Relaxed structures from a DFT study of CH3CH2CHC adsorbed on Ni(111)

They can include metastable forms and reference structures, such as a clean host or a free molecule. Learned potentials proposed many of the starting structures, and made any amorphous part.

A slab (C4H6Ni64, net moment 38.5 μB), relaxed in rev-vdW-DF2 with the first 32 atoms held:
74
Lattice="9.8909 0 0 -4.9455 8.5658 0 0 0 25" pbc="T T F"
Ni 0 0 6
Ni 2.473 0 6
Ni 4.946 0 6
Ni 7.418 0 6
Ni -1.236 2.141 6
Ni 1.236 2.141 6
Ni 3.709 2.141 6
Ni 6.182 2.141 6
Ni -2.473 4.283 6
Ni 0 4.283 6
Ni 2.473 4.283 6
Ni 4.946 4.283 6
Ni -3.709 6.424 6
Ni -1.236 6.424 6
Ni 1.236 6.424 6
Ni 3.709 6.424 6
Ni 0 1.428 8.019
Ni 2.473 1.428 8.019
Ni 4.946 1.428 8.019
Ni 7.418 1.428 8.019
Ni -1.236 3.569 8.019
Ni 1.236 3.569 8.019
Ni 3.709 3.569 8.019
Ni 6.182 3.569 8.019
Ni -2.473 5.71 8.019
Ni 0 5.71 8.019
Ni 2.473 5.71 8.019
Ni 4.946 5.71 8.019
Ni -3.709 7.852 8.019
Ni -1.236 7.852 8.019
Ni 1.236 7.852 8.019
Ni 3.709 7.852 8.019
Ni 1.242 0.71 10.033
Ni 3.715 0.714 10.025
Ni 6.189 0.709 10.031
Ni 8.661 0.706 10.031
Ni 0.01 2.854 10.031
Ni 2.48 2.862 10.037
Ni 4.955 2.86 10.045
Ni 7.426 2.85 10.03
Ni -1.228 4.993 10.031
Ni 1.247 4.994 10.032
Ni 3.717 4.992 10.025
Ni 6.184 4.986 10.044
Ni -2.469 7.133 10.025
Ni 0.008 7.133 10.027
Ni 2.479 7.13 10.032
Ni 4.943 7.127 10.039
Ni -1.216 2.129 12.031
Ni 1.245 2.134 12.031
Ni 3.712 2.104 12.01
Ni 6.214 2.113 12.029
Ni -2.433 4.271 12.029
Ni 0.008 4.276 12.031
Ni -3.673 6.437 12.012
Ni -1.228 6.421 12.028
Ni 1.216 6.436 12.025
Ni -4.936 8.56 12.032
Ni -2.465 8.56 12.028
Ni 0.006 8.559 12.025
Ni 2.484 8.56 12.03
Ni 5.024 4.244 12.12
Ni 2.454 4.275 12.103
Ni 3.706 6.439 12.104
C 3.704 4.989 13.259
C 4.532 4.537 14.272
H 6.049 2.143 14.486
H 3.579 2.64 14.581
H 5.248 5.253 14.7
C 4.305 3.296 15.095
C 5.591 2.535 15.413
H 6.335 3.185 15.899
H 3.827 3.613 16.043
H 5.389 1.68 16.074

A slab (C4H6Ni64, net moment 38.4 μB), relaxed in rev-vdW-DF2 with the first 32 atoms held:
74
Lattice="9.8909 0 0 -4.9455 8.5658 0 0 0 25" pbc="T T F"
Ni 0 0 6
Ni 2.473 0 6
Ni 4.946 0 6
Ni 7.418 0 6
Ni -1.236 2.141 6
Ni 1.236 2.141 6
Ni 3.709 2.141 6
Ni 6.182 2.141 6
Ni -2.473 4.283 6
Ni 0 4.283 6
Ni 2.473 4.283 6
Ni 4.946 4.283 6
Ni -3.709 6.424 6
Ni -1.236 6.424 6
Ni 1.236 6.424 6
Ni 3.709 6.424 6
Ni 0 1.428 8.019
Ni 2.473 1.428 8.019
Ni 4.946 1.428 8.019
Ni 7.418 1.428 8.019
Ni -1.236 3.569 8.019
Ni 1.236 3.569 8.019
Ni 3.709 3.569 8.019
Ni 6.182 3.569 8.019
Ni -2.473 5.71 8.019
Ni 0 5.71 8.019
Ni 2.473 5.71 8.019
Ni 4.946 5.71 8.019
Ni -3.709 7.852 8.019
Ni -1.236 7.852 8.019
Ni 1.236 7.852 8.019
Ni 3.709 7.852 8.019
Ni 1.247 0.709 10.028
Ni 6.183 0.709 10.029
Ni 8.661 0.709 10.031
Ni 0.008 2.853 10.027
Ni 2.484 2.854 10.042
Ni 4.945 2.853 10.044
Ni 7.422 2.852 10.026
Ni -1.231 4.99 10.028
Ni 1.247 4.987 10.036
Ni 3.714 4.994 10.026
Ni 6.18 4.986 10.036
Ni -2.468 7.131 10.03
Ni 0.004 7.132 10.028
Ni 2.476 7.131 10.031
Ni 4.952 7.13 10.032
Ni 3.715 0.721 10.052
Ni -1.229 2.137 12.028
Ni 1.211 2.121 12.015
Ni 6.221 2.123 12.014
Ni 0.01 4.276 12.026
Ni 7.422 4.275 12.025
Ni -3.699 6.414 12.029
Ni -1.231 6.406 12.03
Ni 1.24 6.413 12.027
Ni 3.715 6.456 12.029
Ni -2.478 8.53 12.027
Ni 0.018 8.529 12.027
Ni -4.939 8.56 12.03
Ni 2.482 8.56 12.028
Ni 3.71 2.047 12.136
Ni 2.477 4.299 12.101
Ni 4.959 4.303 12.106
C 3.724 3.572 13.265
C 3.705 2.628 14.277
H 5.021 0.119 14.506
H 5.823 2.51 14.59
H 2.727 2.364 14.706
C 4.892 2.209 15.105
C 4.91 0.717 15.43
H 3.975 0.399 15.916
H 4.853 2.786 16.049
H 5.75 0.469 16.093

A slab (C4H6Ni64, net moment 38.5 μB), relaxed in rev-vdW-DF2 with the first 32 atoms held:
74
Lattice="9.8909 0 0 -4.9455 8.5658 0 0 0 25" pbc="T T F"
Ni 0 0 6
Ni 2.473 0 6
Ni 4.946 0 6
Ni 7.418 0 6
Ni -1.236 2.141 6
Ni 1.236 2.141 6
Ni 3.709 2.141 6
Ni 6.182 2.141 6
Ni -2.473 4.283 6
Ni 0 4.283 6
Ni 2.473 4.283 6
Ni 4.946 4.283 6
Ni -3.709 6.424 6
Ni -1.236 6.424 6
Ni 1.236 6.424 6
Ni 3.709 6.424 6
Ni 0 1.428 8.019
Ni 2.473 1.428 8.019
Ni 4.946 1.428 8.019
Ni 7.418 1.428 8.019
Ni -1.236 3.569 8.019
Ni 1.236 3.569 8.019
Ni 3.709 3.569 8.019
Ni 6.182 3.569 8.019
Ni -2.473 5.71 8.019
Ni 0 5.71 8.019
Ni 2.473 5.71 8.019
Ni 4.946 5.71 8.019
Ni -3.709 7.852 8.019
Ni -1.236 7.852 8.019
Ni 1.236 7.852 8.019
Ni 3.709 7.852 8.019
Ni 1.242 0.71 10.033
Ni 3.713 0.706 10.031
Ni 6.186 0.708 10.03
Ni 8.659 0.715 10.026
Ni 0.004 2.861 10.037
Ni 2.475 2.853 10.03
Ni 4.949 2.852 10.031
Ni 7.42 2.861 10.047
Ni -1.235 4.992 10.026
Ni 1.237 4.993 10.03
Ni 3.713 4.993 10.031
Ni 6.19 4.987 10.045
Ni -2.46 7.128 10.04
Ni 0.003 7.128 10.032
Ni 2.476 7.133 10.027
Ni 4.953 7.133 10.024
Ni 1.246 2.134 12.03
Ni 3.706 2.13 12.032
Ni 6.165 2.112 12.024
Ni 8.667 2.104 12.017
Ni 2.481 4.274 12.031
Ni 4.919 4.272 12.03
Ni 1.272 6.435 12.023
Ni 3.715 6.421 12.028
Ni 6.159 6.439 12.013
Ni -4.94 8.56 12.028
Ni -2.467 8.559 12.033
Ni 0.004 8.56 12.03
Ni 2.479 8.56 12.026
Ni 7.351 4.242 12.123
Ni 0.039 4.277 12.095
Ni -1.215 6.437 12.108
C -1.211 4.984 13.255
C -2.032 4.5 14.258
H -1.169 2.541 14.44
H -2.74 5.202 14.723
C -1.747 3.253 15.06
H 7.191 2.759 15.314
H 0.013 4.026 16.082
C -0.961 3.583 16.335
H -0.786 2.672 16.925
H -1.507 4.299 16.967

A slab (C4H6Ni64, net moment 38.4 μB), relaxed in rev-vdW-DF2 with the first 32 atoms held:
74
Lattice="9.8909 0 0 -4.9455 8.5658 0 0 0 25" pbc="T T F"
Ni 0 0 6
Ni 2.473 0 6
Ni 4.946 0 6
Ni 7.418 0 6
Ni -1.236 2.141 6
Ni 1.236 2.141 6
Ni 3.709 2.141 6
Ni 6.182 2.141 6
Ni -2.473 4.283 6
Ni 0 4.283 6
Ni 2.473 4.283 6
Ni 4.946 4.283 6
Ni -3.709 6.424 6
Ni -1.236 6.424 6
Ni 1.236 6.424 6
Ni 3.709 6.424 6
Ni 0 1.428 8.019
Ni 2.473 1.428 8.019
Ni 4.946 1.428 8.019
Ni 7.418 1.428 8.019
Ni -1.236 3.569 8.019
Ni 1.236 3.569 8.019
Ni 3.709 3.569 8.019
Ni 6.182 3.569 8.019
Ni -2.473 5.71 8.019
Ni 0 5.71 8.019
Ni 2.473 5.71 8.019
Ni 4.946 5.71 8.019
Ni -3.709 7.852 8.019
Ni -1.236 7.852 8.019
Ni 1.236 7.852 8.019
Ni 3.709 7.852 8.019
Ni 1.239 0.71 10.031
Ni 3.718 0.703 10.045
Ni 6.182 0.709 10.03
Ni 8.651 0.708 10.037
Ni 0.003 2.849 10.027
Ni 2.478 2.85 10.021
Ni 4.957 2.846 10.037
Ni 7.424 2.847 10.028
Ni -1.232 4.992 10.029
Ni 1.24 5.001 10.026
Ni 3.713 4.994 10.029
Ni 6.186 4.989 10.03
Ni -2.47 7.135 10.03
Ni 2.475 7.147 10.043
Ni 4.947 7.137 10.028
Ni 0.002 7.145 10.05
Ni 1.242 2.138 12.027
Ni -1.201 2.152 12.024
Ni 3.685 2.156 12.007
Ni -2.469 4.28 12.028
Ni 0.003 4.275 12.023
Ni 2.48 4.274 12.019
Ni 4.951 4.278 12.03
Ni -1.253 6.397 12.023
Ni 1.246 6.386 12.026
Ni 3.722 6.418 12.022
Ni 6.179 6.414 12.032
Ni -4.941 8.557 12.031
Ni -2.498 8.555 12.029
Ni 7.445 -0.001 12.125
Ni 6.206 2.159 12.092
Ni -0.062 8.527 12.136
C 6.191 0.723 13.275
H 1.184 6.172 14.192
C 5.31 0.413 14.296
H 4.597 1.201 14.578
H 2.487 7.159 14.91
C 1.471 6.774 15.082
C 0.472 7.888 15.335
H -0.538 7.471 15.494
H 1.499 6.073 15.93
H 0.727 8.398 16.284
